Relaxed point defects in Zr4AlC2 (Cmcm)

Each is one defect in a periodic cell, named by the atoms that it adds and removes. Nearby atoms may have rearranged, and its site needn't be the most stable one. Unless it was free, the lattice is the bulk crystal's, which may come from another functional.

N in place of one C atom (Al10C19NZr40), relaxed in PBEsol:
70
Lattice="-8.4753 -5.6681 0 16.9506 0 0 0 0 11.8723" pbc="T T T"
Zr -5.082 -5.665 0.004
Zr 5.089 -5.665 0.004
Zr 8.479 -5.664 0.007
Zr 6.786 0 0.004
Zr 10.171 0 0.004
N 8.479 -1.55 0.723
C -1.692 -1.539 0.715
C 1.699 -1.539 0.714
C 5.095 -1.537 0.714
C 11.863 -1.537 0.714
Zr -3.389 -2.96 1.248
Zr 0.004 -2.959 1.249
Zr 3.396 -2.96 1.248
Zr 6.794 -2.947 1.245
Zr 10.164 -2.947 1.245
Al -5.085 -4.422 2.964
Al -1.684 -4.427 2.968
Al 1.691 -4.427 2.968
Al 5.092 -4.422 2.964
Al 8.479 -4.425 2.962
Zr 1.7 -0.912 2.968
Zr 5.09 -0.91 2.97
Zr 8.479 -0.921 2.952
Zr 11.868 -0.91 2.97
Zr 15.258 -0.912 2.968
Zr -3.385 -2.96 4.69
Zr 0.004 -2.958 4.692
Zr 3.392 -2.96 4.69
Zr 6.783 -2.957 4.684
Zr 10.174 -2.957 4.684
C -1.691 -1.537 5.224
C 1.698 -1.537 5.224
C 5.088 -1.539 5.223
C 8.479 -1.532 5.208
C 11.87 -1.539 5.223
Zr -5.083 -5.665 5.937
Zr -1.689 -5.665 5.935
Zr 1.696 -5.665 5.935
Zr 5.09 -5.665 5.937
Zr 8.479 -5.663 5.936
C 6.784 -4.123 6.648
C 10.174 -4.123 6.648
C -3.386 -4.127 6.651
C 0.004 -4.128 6.652
C 3.393 -4.127 6.651
Zr -1.691 -2.706 7.184
Zr 1.698 -2.706 7.184
Zr 5.087 -2.703 7.183
Zr 8.479 -2.702 7.176
Zr 11.87 -2.703 7.183
Zr -3.383 -4.757 8.905
Zr 0.004 -4.757 8.907
Zr 3.391 -4.757 8.905
Zr -6.785 -4.743 8.908
Zr 6.792 -4.743 8.908
Al 6.789 -1.251 8.911
Al 10.169 -1.251 8.911
Al 0.004 -1.24 8.909
Al 3.387 -1.237 8.907
Al 13.571 -1.237 8.907
Zr -1.69 -2.709 10.629
Zr 1.698 -2.709 10.629
Zr 5.084 -2.707 10.628
Zr 8.479 -2.697 10.646
Zr 11.874 -2.707 10.628
C -3.382 -4.133 11.164
C 0.004 -4.138 11.165
C 3.389 -4.134 11.164
C 6.788 -4.119 11.165
C 10.17 -4.119 11.165
